Relaxed point defects in SrBaZrTiN4 (P4mm)

Each is one defect in a periodic cell, named by the atoms that it adds and removes. Nearby atoms may have rearranged, and its site needn't be the most stable one. Unless it was free, the lattice is the bulk crystal's, which may come from another functional.

One N vacancy (Ba8N31Sr8Ti8Zr8, charge +3), loosely relaxed in r2SCAN:
63
Lattice="-8.022 -8.022 0 8.022 -8.022 0 0 -8.022 8.1685" pbc="T T T"
Ba -2.049 -14.021 1.025
Ba -1.971 -10.042 1.035
Ba 5.98 -10.041 1.021
Ba -1.978 -5.997 1.03
Ba 2 -14.029 1.066
Ba -6.029 -10.032 1.07
Ba 2.001 -10.017 1.057
Ba 2.007 -6.024 1.06
N -3.969 -8.022 1.248
N -0.035 -16.04 1.265
N -4.014 -12.023 1.341
N 0.013 -12.038 1.343
N 4.009 -12.034 1.344
N 0.002 -8.019 1.291
N 4.026 -8.022 1.302
N 0.014 -4.005 1.343
Zr -0.148 -16.042 3.236
Zr -3.87 -8.02 3.221
Zr -4.009 -12.038 3.319
Zr -0.002 -12.023 3.321
Zr 4.013 -12.024 3.322
Zr 0.022 -8.02 3.286
Zr 3.993 -8.019 3.295
Zr 0 -4.017 3.321
N 0.158 -17.95 4.112
N -2.01 -16.042 4.094
N 0.16 -14.134 4.112
N 3.85 -14.14 4.106
N -2.007 -12.028 4.148
N 6.017 -12.034 4.149
N -4.173 -9.923 4.105
N -2.002 -8.02 4.062
N 2.007 -8.021 4.15
N -3.993 -14.038 4.172
N -0.013 -10.021 4.17
N 4.029 -10.023 4.171
N -0.014 -6.019 4.17
N -6.016 -12.089 4.264
N 2.006 -11.972 4.263
Ti -2.034 -18.049 4.746
Ti -2.034 -14.036 4.745
Ti 6.039 -14.039 4.739
Ti -1.982 -10.023 4.737
Ti 2.003 -18.276 4.815
Ti -6.02 -14.079 4.786
Ti 2.004 -13.808 4.815
Ti 2.002 -9.983 4.788
N -1.997 -18.046 6.542
N 6.021 -14.052 6.534
N -1.994 -14.038 6.541
N -2.004 -10.009 6.532
N 2.016 -18.074 6.609
N -6.008 -14.074 6.591
N 2.012 -14.008 6.61
N 2.018 -9.988 6.593
Sr -0.018 -20.109 6.706
Sr -4.034 -16.039 6.691
Sr -0.03 -16.045 6.694
Sr 4.026 -16.041 6.688
Sr -4.02 -12.1 6.712
Sr -0.017 -11.972 6.707
Sr 4.001 -11.967 6.709
Sr 0.009 -8.023 6.686

One N vacancy (Ba8N31Sr8Ti8Zr8, charge +1), relaxed in r2SCAN:
63
Lattice="-8.022 -8.022 0 8.022 -8.022 0 0 -8.022 8.1685" pbc="T T T"
Ba -2.065 -13.986 1.036
Ba 2.059 -13.98 1.039
Ba -5.963 -10.086 1.041
Ba 5.956 -10.08 1.035
Ba -2.011 -10.025 1.066
Ba 2.001 -10.032 1.064
Ba -2.01 -6.019 1.063
Ba 2 -6.012 1.063
N 0.006 -12.061 1.324
N -4.006 -12.034 1.315
N 4.016 -12.033 1.315
N -4.033 -8.022 1.324
N 0.006 -8.023 1.288
N 4.043 -8.022 1.324
N 0.005 -3.982 1.324
Zr -4.01 -12.033 3.331
Zr 0.002 -12.039 3.326
Zr 4.012 -12.032 3.331
Zr -4.015 -8.022 3.327
Zr 0.001 -8.022 3.291
Zr 4.019 -8.022 3.326
Zr 0.002 -4.004 3.326
Zr -0.001 -16.044 3.475
N 0.003 -10.024 4.149
N -2.003 -8.022 4.141
N 2.004 -8.022 4.139
N 0.002 -6.02 4.148
N 0.001 -18.042 4.193
N -1.997 -16.044 4.188
N 1.997 -16.044 4.184
N -4.007 -14.037 4.171
N 0.002 -14.046 4.192
N 4.01 -14.037 4.168
N -6.014 -12.031 4.165
N -2.006 -12.034 4.16
N 2.008 -12.034 4.165
N 6.016 -12.031 4.162
N -4.012 -10.029 4.169
N 4.015 -10.028 4.17
Ti -6.02 -14.039 4.742
Ti 6.014 -14.038 4.741
Ti -2.007 -10.027 4.741
Ti 2.003 -10.027 4.742
Ti -2.015 -18.058 4.766
Ti 2.011 -18.056 4.765
Ti -2.016 -14.03 4.765
Ti 2.011 -14.031 4.765
Sr 0 -8.023 6.517
N -2.012 -18.067 6.582
N 2.028 -18.06 6.581
Sr -4.026 -16.044 6.65
N -6.025 -14.057 6.563
N 6.04 -14.051 6.561
N -2.012 -14.02 6.581
N 2.028 -14.027 6.581
Sr -4.021 -12.033 6.638
Sr 4.001 -12.034 6.637
N -1.981 -10.014 6.561
N 1.998 -10.007 6.563
Sr -0.009 -20.065 6.652
Sr -0.009 -16.044 6.718
Sr 4.014 -16.044 6.653
Sr -0.009 -12.024 6.653

One N vacancy (Ba8N31Sr8Ti8Zr8, charge +2, atomic moments summing to 0.3 μB), relaxed in r2SCAN:
63
Lattice="-8.022 -8.022 0 8.022 -8.022 0 0 -8.022 8.1685" pbc="T T T"
Ba -2.099 -13.947 1.043
Ba 2.093 -13.948 1.048
Ba -5.929 -10.117 1.049
Ba 5.923 -10.119 1.043
Ba -2.002 -10.019 1.063
Ba 1.994 -10.02 1.061
Ba -2.002 -6.025 1.062
Ba 1.994 -6.024 1.061
N 0.007 -12.087 1.331
N -4.008 -12.033 1.31
N 4.014 -12.033 1.311
N -4.059 -8.022 1.33
N 0.004 -8.022 1.278
N 4.073 -8.022 1.33
N 0.007 -3.957 1.331
Zr -4.01 -12.033 3.339
Zr 0.001 -12.042 3.331
Zr 4.012 -12.033 3.339
Zr -4.017 -8.022 3.331
Zr 0.002 -8.022 3.279
Zr 4.021 -8.022 3.331
Zr 0.001 -4.002 3.331
Zr -0.002 -16.044 3.457
N 0.003 -10.023 4.146
N -2 -8.022 4.135
N 2.003 -8.022 4.138
N 0.003 -6.021 4.146
N 0.001 -18.024 4.177
N -1.98 -16.044 4.171
N 1.979 -16.044 4.166
N 0.001 -14.064 4.177
N -4.005 -14.036 4.175
N 4.009 -14.037 4.174
N -6.014 -12.029 4.168
N -2.007 -12.035 4.168
N 2.008 -12.037 4.169
N 6.015 -12.031 4.168
N -4.013 -10.029 4.174
N 4.017 -10.03 4.175
Ti -6.021 -14.039 4.745
Ti 6.016 -14.04 4.745
Ti -2.006 -10.025 4.744
Ti 2.001 -10.026 4.746
Ti -2.018 -18.059 4.768
Ti 2.013 -18.058 4.766
Ti -2.018 -14.028 4.768
Ti 2.013 -14.03 4.766
Sr -0.001 -8.022 6.452
N -2.009 -18.063 6.58
N 2.025 -18.057 6.578
N -6.034 -14.064 6.569
N 6.051 -14.064 6.567
N -2.009 -14.024 6.58
N 2.025 -14.03 6.578
Sr -4.02 -12.034 6.627
Sr 4.002 -12.033 6.627
N -1.971 -10 6.567
N 1.988 -10.001 6.569
Sr -0.011 -20.074 6.662
Sr -4.039 -16.044 6.661
Sr -0.005 -16.044 6.729
Sr 4.022 -16.044 6.663
Sr -0.011 -12.014 6.662

One Ba vacancy (Ba7N32Sr8Ti8Zr8, charge -2), relaxed in r2SCAN:
63
Lattice="-8.022 -8.022 0 8.022 -8.022 0 0 -8.022 8.1685" pbc="T T T"
Ba -2.009 -10.035 1.045
Ba 6.012 -10.028 1.046
Ba -1.932 -14.032 1.071
Ba 1.994 -10.101 1.074
Ba -6.025 -9.946 1.071
Ba -2.09 -6.01 1.074
Ba 2 -6.02 1.058
N -0.081 -16.125 1.312
N -4.015 -12.04 1.306
N -0.076 -11.95 1.311
N 4.094 -11.949 1.308
N -3.923 -8.104 1.306
N 0.009 -8.017 1.3
N 4.013 -8.014 1.307
N 0.015 -4.014 1.299
Zr 0.022 -16.021 3.292
Zr 0.022 -12.054 3.292
Zr 3.99 -12.052 3.29
Zr -4.004 -12.027 3.314
Zr -4.032 -8 3.289
Zr -0.007 -8.03 3.31
Zr 4.017 -8.026 3.315
Zr -0.008 -4.002 3.309
N 0.005 -18.035 4.148
N -1.994 -16.037 4.141
N -4.004 -14.038 4.142
N -6.02 -12.023 4.122
N -1.994 -12.038 4.141
N 6.004 -12.035 4.141
N -4.014 -10.017 4.145
N 4.008 -10.036 4.147
N -2.018 -8.019 4.141
N 2.002 -8.03 4.123
N -0.011 -6.016 4.115
N 2.007 -16.054 4.193
N -0.007 -14.038 4.202
N 4.023 -14.038 4.195
N 2.008 -12.022 4.196
N 0.005 -10.04 4.151
Ti 2.002 -18.056 4.749
Ti -2.008 -18.049 4.742
Ti -6.024 -14.037 4.712
Ti 2.004 -14.038 4.745
Ti 6.02 -14.038 4.749
Ti -2.01 -10.027 4.743
Ti -2.017 -14.038 4.752
Ti 2.002 -10.019 4.751
N -6.033 -14.035 6.5
N -1.995 -18.051 6.556
N 2.015 -18.08 6.577
Sr -0.021 -16.057 6.639
Sr 4.007 -16.052 6.636
N -2.027 -14.039 6.58
N 2.017 -14.036 6.571
N 6.055 -14.038 6.576
Sr -0.026 -12.019 6.639
Sr 4.012 -12.024 6.637
N -2 -10.024 6.556
N 2.015 -9.998 6.578
Sr 0.077 -20.141 6.775
Sr -4.124 -15.943 6.78
Sr -4.115 -12.129 6.779
Sr 0.084 -7.931 6.777

One Ba vacancy (Ba7N32Sr8Ti8Zr8, charge -1, atomic moments summing to 0.7 μB), relaxed in r2SCAN:
63
Lattice="-8.022 -8.022 0 8.022 -8.022 0 0 -8.022 8.1685" pbc="T T T"
Ba -1.969 -14.04 1.067
Ba 1.999 -10.077 1.067
Ba -6.026 -9.981 1.067
Ba -2.008 -10.026 1.06
Ba 6.014 -10.021 1.058
Ba -2.053 -6.018 1.072
Ba 2.001 -6.012 1.056
N -0.098 -16.125 1.293
N -4.014 -12.032 1.311
N -0.101 -11.95 1.294
N 4.119 -11.948 1.292
N -3.905 -8.105 1.293
N 0.015 -8.024 1.306
N 4.005 -8.021 1.312
N 0.011 -4.007 1.306
Zr 0.016 -16.021 3.303
Zr 0.016 -12.054 3.303
Zr 3.995 -12.053 3.301
Zr -4.008 -12.026 3.321
Zr -4.026 -8 3.302
Zr -0.005 -8.031 3.316
Zr 4.015 -8.027 3.322
Zr -0.005 -4.001 3.316
N 0.002 -18.029 4.147
N -1.991 -16.039 4.142
N -4.003 -14.037 4.142
N -6.02 -12.02 4.129
N -1.992 -12.037 4.141
N 6.001 -12.033 4.142
N -4.012 -10.01 4.143
N 0.003 -10.047 4.147
N 4.01 -10.043 4.144
N -2.02 -8.02 4.142
N 2.002 -8.033 4.129
N -0.012 -6.016 4.115
N 2.007 -16.052 4.177
N -0.008 -14.038 4.186
N 4.022 -14.037 4.183
N 2.007 -12.024 4.177
Ti -2.009 -18.049 4.749
Ti -6.023 -14.037 4.716
Ti 2.004 -14.037 4.743
Ti -2.009 -10.027 4.748
Ti 2.001 -18.051 4.751
Ti -2.018 -14.038 4.753
Ti 6.021 -14.037 4.75
Ti 2.001 -10.024 4.751
N -6.031 -14.038 6.502
N -1.998 -18.052 6.561
N 2.014 -18.068 6.576
Sr 4.016 -16.056 6.649
N -2.022 -14.036 6.579
N 2.015 -14.038 6.564
N 6.049 -14.036 6.574
Sr 4.013 -12.019 6.649
N -2 -10.025 6.56
N 2.014 -10.004 6.576
Sr -0.028 -16.061 6.65
Sr -0.025 -12.014 6.651
Sr 0.077 -20.139 6.764
Sr -4.114 -15.946 6.769
Sr -4.115 -12.127 6.768
Sr 0.075 -7.935 6.765

One Sr vacancy (Ba8N32Sr7Ti8Zr8, charge -2), loosely relaxed in r2SCAN:
63
Lattice="-8.022 -8.022 0 8.022 -8.022 0 0 -8.022 8.1685" pbc="T T T"
Ba 1.936 -9.955 0.936
Ba 1.934 -6.088 0.947
Ba -1.926 -9.942 0.96
Ba -1.92 -6.099 0.967
Ba -2.011 -14.037 1.08
Ba 2.006 -14.042 1.07
Ba -6.017 -10.025 1.08
Ba 6.014 -10.033 1.082
N -3.996 -12.026 1.295
N 0.01 -12.016 1.295
N 4.024 -12.041 1.298
N -3.984 -8.021 1.291
N 4.004 -8.023 1.293
N 0.011 -4.028 1.288
N 0.007 -16.043 1.404
N 0.021 -8.023 1.501
Zr -4.006 -12.031 3.299
Zr 0.005 -12.022 3.312
Zr 4.019 -12.037 3.303
Zr -3.992 -8.024 3.307
Zr 4.004 -8.021 3.309
Zr 0.006 -4.023 3.304
Zr 0.005 -16.047 3.437
Zr 0.007 -8.021 3.442
N -4.015 -14.035 4.123
N 4.027 -14.043 4.133
N -6.012 -12.039 4.119
N -2.003 -12.021 4.121
N 2.011 -12.028 4.122
N 6.021 -12.046 4.12
N -3.994 -10.027 4.135
N 4.007 -10.031 4.121
N 0.002 -18.093 4.164
N -2.043 -16.044 4.157
N 2.051 -16.046 4.154
N 0.002 -13.999 4.163
N 0.009 -10.045 4.236
N -2.015 -8.022 4.225
N 2.03 -8.021 4.242
N 0.008 -5.998 4.237
Ti -2.014 -18.062 4.756
Ti 2.016 -18.059 4.758
Ti -6.005 -14.029 4.764
Ti -2.015 -14.027 4.758
Ti 2.017 -14.029 4.754
Ti 6.012 -14.031 4.765
Ti -2.01 -10.035 4.763
Ti 2.017 -10.035 4.765
N -2.152 -18.212 6.541
N 2.17 -18.2 6.542
N -2.153 -13.876 6.544
N 2.168 -13.889 6.54
Sr -0.001 -20.007 6.629
Sr -3.973 -16.045 6.623
Sr 3.953 -16.044 6.632
N -5.999 -14.035 6.586
N 6.032 -14.037 6.588
Sr -0.004 -12.081 6.626
N -1.991 -10.029 6.587
N 2.023 -10.029 6.588
Sr -4.017 -12.033 6.68
Sr 4.008 -12.034 6.677
Sr -0.004 -8.022 6.673

One Zr vacancy (Ba8N32Sr8Ti8Zr7, charge -4), loosely relaxed in r2SCAN:
63
Lattice="-8.022 -8.022 0 8.022 -8.022 0 0 -8.022 8.1685" pbc="T T T"
N -0.009 -16.04 0.658
Ba 1.854 -14.188 1.148
Ba -2.002 -10.022 1.057
Ba 1.996 -10.016 1.056
Ba -6.17 -9.873 1.146
Ba -2.004 -6.017 1.056
Ba 1.998 -6.022 1.054
Ba -1.858 -14.186 1.155
N 4.012 -12.035 1.25
Ba 6.167 -9.875 1.155
N -4.01 -12.025 1.25
N 0.009 -12.032 1.326
N -4.005 -8.02 1.321
N 4.018 -8.019 1.333
N 0.008 -4.008 1.327
N 0.01 -8.019 1.417
Zr -4.009 -12.032 3.262
Zr 4.012 -12.028 3.262
Zr 0.005 -12.025 3.36
Zr -4.005 -8.019 3.358
Zr -0.001 -8.019 3.39
Zr 4.006 -8.019 3.364
Zr 0.004 -4.014 3.361
N -4.022 -14.017 4.107
N 4.027 -14.015 4.09
N -5.996 -12.044 4.096
N -2.024 -12.019 4.09
N 2.026 -12.017 4.098
N 5.997 -12.041 4.09
N -3.995 -10.046 4.09
N 3.999 -10.043 4.106
N 0.001 -10.035 4.216
N -2.016 -8.019 4.213
N 2.014 -8.019 4.215
N 0 -6.003 4.216
N 0.004 -18.174 4.386
N -2.128 -16.042 4.381
N 2.138 -16.042 4.388
N 0.004 -13.91 4.382
Ti 5.977 -13.997 4.749
Ti -2.044 -10.063 4.749
Ti -1.989 -18.03 4.76
Ti 1.988 -18.03 4.762
Ti -1.989 -14.053 4.759
Ti 1.987 -14.052 4.76
Ti -5.982 -14 4.753
Ti 2.039 -10.059 4.753
Sr -0.005 -16.041 6.102
Sr -0.004 -8.02 6.508
N -2.047 -18.098 6.595
N 2.071 -18.102 6.596
N -5.94 -13.964 6.569
N -2.045 -13.984 6.594
N 2.069 -13.98 6.595
N 5.948 -13.957 6.564
N -2.075 -10.103 6.564
N 2.083 -10.094 6.568
Sr -0.009 -20.035 6.66
Sr -3.997 -16.041 6.66
Sr 3.988 -16.041 6.657
Sr -4.015 -12.032 6.73
Sr -0.009 -12.047 6.66
Sr 4.007 -12.03 6.73

One Zr vacancy (Ba8N32Sr8Ti8Zr7, charge -3, atomic moments summing to 0.6 μB), loosely relaxed in r2SCAN:
63
Lattice="-8.022 -8.022 0 8.022 -8.022 0 0 -8.022 8.1685" pbc="T T T"
N -0.024 -16.036 0.695
Ba -1.916 -14.119 1.122
Ba 1.94 -14.102 1.126
Ba -1.992 -10.018 1.056
Ba 1.984 -9.996 1.053
Ba 6.081 -9.964 1.13
Ba -6.094 -9.943 1.125
Ba -1.991 -6.023 1.056
Ba 1.986 -6.042 1.052
N -3.997 -12.051 1.25
N 0.017 -12.051 1.33
N 4.016 -12.019 1.254
N -4.022 -8.02 1.321
N 4.054 -8.018 1.339
N 0.019 -3.987 1.329
N 0.005 -8.019 1.405
Zr -4.006 -12.041 3.277
Zr 4.012 -12.021 3.279
Zr 0.006 -12.03 3.365
Zr -4.012 -8.02 3.359
Zr -0.002 -8.019 3.374
Zr 4.014 -8.019 3.37
Zr 0.007 -4.009 3.364
N -4.023 -14.02 4.123
N 4.028 -14.012 4.088
N -5.992 -12.05 4.106
N -2.023 -12.02 4.093
N 2.027 -12.01 4.112
N 5.998 -12.04 4.091
N -3.993 -10.05 4.087
N 3.996 -10.04 4.124
N -0.001 -10.03 4.215
N -2.012 -8.019 4.216
N 2.008 -8.019 4.211
N -0.002 -6.008 4.215
N 0.007 -18.176 4.393
N -2.124 -16.042 4.388
N 2.142 -16.043 4.396
N 0.007 -13.91 4.389
Ti 5.978 -13.998 4.744
Ti -2.042 -10.06 4.744
Ti -1.986 -18.029 4.765
Ti 1.989 -18.032 4.765
Ti -1.986 -14.055 4.764
Ti 1.988 -14.052 4.765
Ti -5.991 -14.011 4.756
Ti 2.029 -10.047 4.759
Sr -0.001 -16.042 6.108
Sr -0.048 -8.009 6.475
N -2.049 -18.103 6.598
N 2.076 -18.107 6.598
Sr 3.97 -16.042 6.648
N -5.963 -13.992 6.58
N -2.047 -13.98 6.597
N 2.074 -13.977 6.597
N 5.959 -13.975 6.565
N -2.061 -10.084 6.565
N 2.051 -10.059 6.585
Sr -0.009 -20.023 6.654
Sr -3.984 -16.041 6.651
Sr -0.011 -12.062 6.653
Sr -4.011 -12.031 6.706
Sr 4.009 -12.029 6.706

One Ti vacancy (Ba8N32Sr8Ti7Zr8, charge -4), loosely relaxed in r2SCAN:
63
Lattice="-8.022 -8.022 0 8.022 -8.022 0 0 -8.022 8.1685" pbc="T T T"
Ba -6.018 -10.048 1.046
Ba -2.007 -10.028 1.033
Ba 6.018 -10.031 1.03
Ba -1.984 -6.012 1.048
Ba -2.045 -14.031 1.055
Ba 2.004 -9.984 1.061
N -0.021 -16.061 1.248
Ba 2.013 -14.042 1.226
N -0.014 -12.009 1.238
N -3.98 -8.046 1.249
N 4.034 -12.005 1.253
Ba 2.01 -6.024 1.285
N -3.978 -11.998 1.376
N 4.054 -8.053 1.373
N -0.027 -8.045 1.372
N -0.018 -3.986 1.376
Zr 0.013 -16.031 3.287
Zr 0.012 -12.042 3.276
Zr 4.003 -12.041 3.291
Zr -4.019 -8.012 3.285
Zr -3.988 -12.014 3.373
Zr -0.014 -8.04 3.37
Zr 4.03 -8.04 3.369
Zr -0.014 -3.994 3.374
N 2.006 -16.244 3.909
N -0.201 -14.035 3.905
N 4.209 -14.038 3.916
N 2.004 -11.832 3.906
N -0.016 -18.06 4.199
N -2.015 -16.066 4.198
N -4.016 -14.038 4.187
N -6.011 -12.039 4.186
N -2.011 -12.009 4.198
N 6.03 -12.012 4.193
N -3.984 -10.035 4.201
N -0.017 -10.017 4.197
N 4.038 -10.017 4.202
N -1.993 -8.041 4.192
N 2.01 -8.013 4.186
N 0.013 -6.017 4.197
Ti 2.004 -18.043 4.723
Ti -1.998 -14.038 4.721
Ti 6.01 -14.037 4.722
Ti 2.004 -10.032 4.719
Ti -2.002 -18.047 4.788
Ti -6.015 -14.037 4.793
Ti -2.003 -10.028 4.786
N -1.982 -18.036 6.607
N 2.014 -17.968 6.574
Sr 0.193 -15.844 6.587
Sr 3.788 -15.827 6.575
N -6.007 -14.035 6.623
N -1.917 -14.038 6.57
N 5.939 -14.04 6.571
Sr 0.191 -12.23 6.587
Sr 3.795 -12.245 6.575
N 2.015 -10.11 6.569
N -1.984 -10.035 6.605
Sr -0.052 -20.016 6.663
Sr -3.981 -16.084 6.669
Sr -3.977 -11.991 6.668
Sr -0.046 -8.063 6.668
N 2.009 -14.034 7.018

One Ti vacancy (Ba8N32Sr8Ti7Zr8, charge -3, atomic moments summing to 0.7 μB), loosely relaxed in r2SCAN:
63
Lattice="-8.022 -8.022 0 8.022 -8.022 0 0 -8.022 8.1685" pbc="T T T"
Ba -2.014 -14.037 1.067
Ba -6.016 -10.035 1.055
Ba -2.01 -10.024 1.059
Ba 2.01 -10.011 1.069
Ba 6.012 -10.028 1.053
Ba -1.991 -6.015 1.06
Ba 2.008 -14.04 1.224
Ba 2.009 -6.017 1.187
N -0.018 -16.069 1.267
N -3.991 -12.02 1.349
N -0.015 -12.005 1.265
N 4.037 -12.012 1.266
N -3.984 -8.041 1.27
N -0.003 -8.033 1.343
N 4.034 -8.031 1.349
N -0.002 -3.998 1.347
Zr 0.014 -16.031 3.302
Zr 0.014 -12.042 3.302
Zr 4.001 -12.043 3.301
Zr -4.02 -8.008 3.305
Zr -3.991 -12.018 3.356
Zr -0.01 -8.034 3.351
Zr 4.029 -8.036 3.356
Zr -0.011 -3.997 3.355
N 2.005 -16.241 3.928
N -0.201 -14.036 3.918
N 4.202 -14.036 3.942
N 2.005 -11.834 3.927
N -0.018 -18.065 4.208
N -2.018 -16.068 4.209
N -4.02 -14.038 4.165
N -6.012 -12.045 4.159
N -2.017 -12.006 4.209
N 6.032 -12.013 4.197
N -3.986 -10.039 4.205
N -0.019 -10.009 4.207
N 4.037 -10.015 4.206
N -1.988 -8.039 4.197
N 2.009 -8.008 4.159
N 0.018 -6.016 4.172
Ti 2.004 -18.044 4.726
Ti -1.998 -14.037 4.724
Ti 6.01 -14.037 4.725
Ti 2.004 -10.031 4.723
Ti -2.005 -18.049 4.784
Ti -6.016 -14.037 4.782
Ti -2.005 -10.026 4.782
N -1.989 -18.046 6.614
N 2.012 -17.97 6.579
Sr 0.068 -15.964 6.603
Sr 3.923 -15.961 6.593
N -6.009 -14.036 6.611
N -1.923 -14.038 6.576
N 5.94 -14.037 6.577
Sr 0.067 -12.109 6.604
Sr 3.924 -12.113 6.594
N 2.013 -10.106 6.574
N -1.991 -10.026 6.612
Sr -0.032 -20.036 6.672
Sr -3.996 -16.073 6.673
Sr -3.993 -12.002 6.671
Sr -0.03 -8.042 6.674
N 2.011 -14.036 6.903

One interstitial N atom (Ba8N33Sr8Ti8Zr8, charge +1), loosely relaxed in r2SCAN:
65
Lattice="-8.022 -8.022 0 8.022 -8.022 0 0 -8.022 8.1685" pbc="T T T"
N -0.64 -16.021 1.148
Ba -2.176 -13.897 1.051
Ba 2.131 -13.89 1.056
Ba -5.896 -10.154 1.053
Ba 5.853 -10.144 1.054
Ba -1.996 -9.991 1.067
Ba 1.947 -9.992 1.071
Ba -2.008 -6.025 1.071
Ba 1.962 -6.029 1.074
N 0.611 -16.039 1.152
N -0.011 -12.072 1.336
N -4.026 -12.014 1.333
N 3.993 -12.02 1.33
N -4.014 -8.012 1.348
N -0.014 -8.006 1.325
N 3.983 -8.013 1.345
N -0.013 -3.951 1.334
Zr -0.012 -16.031 3.344
Zr -0.015 -12.04 3.336
Zr -4.037 -8.009 3.35
Zr -0.018 -8.009 3.335
Zr 3.999 -8.007 3.348
Zr -0.016 -3.978 3.334
Zr -4.028 -12.022 3.356
Zr 3.996 -12.019 3.353
N -0.014 -17.995 4.149
N -0.014 -14.068 4.15
N -2.008 -16.03 4.211
N 1.981 -16.031 4.247
N -4.022 -14.021 4.192
N 3.989 -14.018 4.184
N -6.035 -12.012 4.17
N -2.022 -12.03 4.171
N 1.99 -12.028 4.169
N 6.001 -12.01 4.17
N -4.033 -10.023 4.186
N -0.018 -10.02 4.164
N 3.999 -10.019 4.188
N -2.026 -8.01 4.166
N 1.988 -8.008 4.169
N -0.018 -5.997 4.163
Ti -2.031 -18.026 4.769
Ti 1.99 -18.026 4.778
Ti -6.044 -14.024 4.758
Ti -2.03 -14.035 4.773
Ti 1.991 -14.035 4.777
Ti 6.001 -14.024 4.755
Ti -2.021 -10.017 4.757
Ti 1.978 -10.015 4.757
N 2 -18.055 6.595
N -2.015 -18.047 6.586
N -6.028 -14.005 6.573
N -2.012 -14.015 6.589
N 1.997 -14.007 6.594
N 6.011 -14.007 6.569
Sr -4.036 -12.025 6.618
Sr 3.984 -12.02 6.614
N -2.014 -10.032 6.572
N 1.997 -10.034 6.571
Sr -0.028 -20.065 6.675
Sr -4.066 -16.029 6.677
Sr -0.022 -16.034 6.679
Sr 4.011 -16.027 6.68
Sr -0.029 -11.993 6.674
Sr -0.026 -8.011 6.664

One interstitial N atom (Ba8N33Sr8Ti8Zr8, charge +3), loosely relaxed in r2SCAN:
65
Lattice="-8.022 -8.022 0 8.022 -8.022 0 0 -8.022 8.1685" pbc="T T T"
N -0.047 -16.043 0.364
Ba 2.092 -13.961 1.033
Ba -2.097 -13.945 1.024
Ba -5.932 -10.111 1.031
Ba 5.923 -10.126 1.017
Ba -2.013 -10.035 1.106
Ba 2.015 -10.032 1.106
Ba -2.019 -6.009 1.094
Ba 2.016 -6.012 1.104
N -0.013 -8.022 1.235
N 0.021 -12.116 1.346
N -4.021 -12.035 1.325
N 3.998 -12.033 1.324
N -4.068 -8.025 1.346
N 4.117 -8.023 1.35
N 0.02 -3.932 1.35
N 0.002 -16.045 1.533
Zr -0.005 -8.024 3.222
Zr 0.009 -12.068 3.35
Zr -4.016 -12.04 3.343
Zr 4.006 -12.029 3.34
Zr -4.026 -8.024 3.346
Zr 4.05 -8.024 3.358
Zr 0.008 -3.978 3.353
Zr -0.01 -16.045 3.648
N -2.005 -12.041 4.148
N 0.005 -10.03 4.086
N -2.003 -8.023 4.115
N 2.007 -8.024 4.062
N 0.003 -6.018 4.085
N -4.005 -14.037 4.185
N 4.008 -14.037 4.171
N -6.012 -12.028 4.198
N 2.01 -12.041 4.197
N 6.015 -12.028 4.15
N -4.015 -10.032 4.171
N 4.019 -10.033 4.185
N 0.002 -18.045 4.327
N -2.001 -16.047 4.346
N 1.999 -16.045 4.286
N 0.004 -14.045 4.327
Ti -6.008 -14.032 4.711
Ti 6.002 -14.019 4.706
Ti -2.02 -10.049 4.702
Ti 2.015 -10.037 4.711
Ti -2.035 -18.079 4.835
Ti 2.028 -18.072 4.824
Ti -2.035 -14.012 4.83
Ti 2.029 -14.019 4.825
Sr -0.002 -8.022 6.186
N -6.026 -14.067 6.533
N 6.035 -14.036 6.526
N -1.985 -10.031 6.522
N 1.995 -10 6.533
N -2.048 -18.125 6.642
N 2.064 -18.073 6.631
N -2.048 -13.966 6.636
N 2.067 -14.018 6.632
Sr 0 -20.087 6.676
Sr -4.034 -16.045 6.682
Sr 4.047 -16.046 6.673
Sr -4.03 -12.036 6.656
Sr -0.001 -12.005 6.677
Sr 3.988 -12.033 6.657
Sr -0.023 -16.046 6.82

One interstitial N atom (Ba8N33Sr8Ti8Zr8, charge -1), loosely relaxed in r2SCAN:
65
Lattice="-8.022 -8.022 0 8.022 -8.022 0 0 -8.022 8.1685" pbc="T T T"
N 0.017 -16.039 0.375
Ba -1.928 -14.116 1.038
Ba 1.942 -14.109 1.03
Ba -6.082 -9.953 1.025
Ba 6.093 -9.945 1.032
Ba -2.032 -10.054 1.117
Ba 2.027 -10.048 1.114
Ba -2.038 -5.988 1.112
Ba 2.03 -5.992 1.115
N 0.003 -8.019 1.24
N 0.003 -12.073 1.325
N -3.999 -12.032 1.291
N 4.021 -12.026 1.291
N -4.043 -8.024 1.329
N 4.051 -8.023 1.328
N 0.002 -3.972 1.33
N 0.013 -16.041 1.698
Zr -0.001 -8.023 3.241
Zr -0.001 -12.061 3.335
Zr -4.011 -12.04 3.3
Zr 4.012 -12.03 3.3
Zr -4.043 -8.025 3.339
Zr 4.035 -8.025 3.338
Zr 0 -3.986 3.341
Zr 0.016 -16.042 3.624
N -4.003 -14.039 4.143
N 4.005 -14.031 4.127
N -6.012 -12.029 4.128
N -2.013 -12.045 4.139
N 2.01 -12.039 4.126
N 6.009 -12.021 4.141
N -4.017 -10.039 4.135
N -0.001 -10.036 4.078
N -2.017 -8.022 4.076
N 2.009 -8.023 4.077
N -0.002 -6.01 4.083
N 4.021 -10.031 4.152
N -2.027 -16.043 4.345
N 0.007 -18.077 4.379
N 2.042 -16.045 4.416
N 0.005 -14.009 4.387
Ti -6.001 -14.02 4.708
Ti 5.99 -14.017 4.707
Ti -2.03 -10.049 4.707
Ti 2.022 -10.047 4.706
Ti -2.023 -18.065 4.828
Ti 2.026 -18.074 4.839
Ti -2.026 -14.022 4.83
Ti 2.025 -14.016 4.836
Sr -0.014 -8.024 6.311
N -5.971 -13.997 6.509
N 5.984 -14.006 6.508
N -2.032 -10.061 6.507
N 2.047 -10.07 6.507
N -2.05 -18.095 6.648
N -2.058 -13.993 6.648
Sr -0.008 -20.088 6.677
N 2.079 -18.133 6.655
Sr -4.061 -16.042 6.678
Sr 4.032 -16.043 6.679
N 2.088 -13.956 6.651
Sr -4.012 -12.04 6.706
Sr -0.009 -12 6.679
Sr 4.008 -12.028 6.707
Sr -0.015 -16.05 6.778
